Relaxed structures: In0.3125Ga0.6875As0.3125Sb0.6875/Al0.75Ga0.25As0.0625Sb0.9375 on GaSb(001)

Each layer is strained to the substrate's lattice, and an alloy is one quasirandom cell.

A superlattice of the two layers (Al19As7Ga22In7Sb41), relaxed in r2SCAN:
96
Lattice="8.6394 0 0 0 8.6394 0 0 0 36.665" pbc="T T T"
Ga 0.015 4.333 0.637
Ga 4.311 4.341 0.61
Ga 4.38 8.594 0.785
In 8.581 8.619 0.807
Sb 6.472 4.396 2.095
Sb 2.174 4.314 2.164
As 6.377 8.531 2.253
Sb 2.258 0.009 2.392
In 6.456 2.102 3.694
Ga 6.444 6.508 3.675
Ga 2.188 2.25 3.831
Ga 2.188 6.396 3.771
Sb 8.616 6.39 5.194
Sb 4.338 6.382 5.28
Sb 0.046 2.267 5.36
Sb 4.281 2.278 5.41
Ga 8.56 4.397 6.93
In 0.043 8.584 6.871
In 4.272 8.609 6.935
Ga 4.418 4.376 6.984
Sb 2.159 4.357 8.441
As 6.497 4.444 8.357
Sb 6.502 8.535 8.55
Sb 2.128 8.625 8.674
In 6.553 2.317 9.917
Ga 2.076 2.23 10.04
Ga 6.479 6.338 9.987
Ga 2.169 6.423 10.09
As 8.626 6.345 11.336
As 0.056 2.283 11.447
As 4.337 6.427 11.402
Sb 4.265 2.176 11.52
Ga 0.033 4.357 12.8
In 8.574 8.592 12.786
Ga 4.295 4.444 12.883
Ga 4.389 8.481 12.865
Sb 6.501 4.413 14.292
As 6.402 8.509 14.301
Sb 2.144 4.365 14.402
Sb 2.232 8.598 14.404
In 6.45 2.051 15.786
Ga 6.479 6.558 15.821
Ga 2.181 2.163 15.879
Ga 2.142 6.483 15.959
Sb 0.06 2.137 17.443
Sb 4.345 6.492 17.408
Sb 8.598 6.515 17.422
Sb 4.254 2.154 17.489
Al 8.623 4.335 18.946
Al 4.329 4.346 18.969
Al 0.01 8.638 19.003
Al 4.304 8.619 18.993
Sb 2.154 4.343 20.494
Sb 6.479 4.329 20.519
Sb 6.473 8.637 20.529
Sb 2.16 8.617 20.553
Al 2.159 2.176 22.041
Al 6.476 2.166 22.058
Al 2.169 6.464 22.093
Ga 6.474 6.479 22.068
Sb 0 2.173 23.587
Sb 4.316 2.166 23.592
Sb 4.336 6.477 23.642
Sb 8.626 6.47 23.6
Al 8.635 0.005 25.12
Ga 8.632 4.319 25.126
Al 4.323 0.028 25.166
Al 4.323 4.294 25.168
Sb 2.135 0.025 26.678
Sb 6.505 0.021 26.693
Sb 2.129 4.296 26.674
Sb 6.509 4.3 26.687
Al 2.144 6.479 28.169
Ga 6.499 6.476 28.18
Al 2.042 2.161 28.265
Ga 6.58 2.164 28.251
Sb 4.327 2.159 29.678
As 8.63 2.165 29.705
Sb 4.326 6.478 29.683
Sb 8.637 6.474 29.723
Al 8.628 0.113 31.132
Al 4.334 0.004 31.215
Al 8.638 4.205 31.158
Al 4.323 4.313 31.208
Sb 2.14 0.031 32.698
Sb 6.504 0.012 32.732
Sb 2.159 4.281 32.732
Sb 6.483 4.298 32.727
Al 2.158 6.494 34.212
Ga 6.499 6.471 34.241
Al 2.187 2.136 34.31
Al 6.46 2.157 34.291
Sb 0.014 6.436 35.749
Sb 8.631 2.2 35.791
Sb 4.323 6.513 35.773
Sb 4.336 2.107 35.877
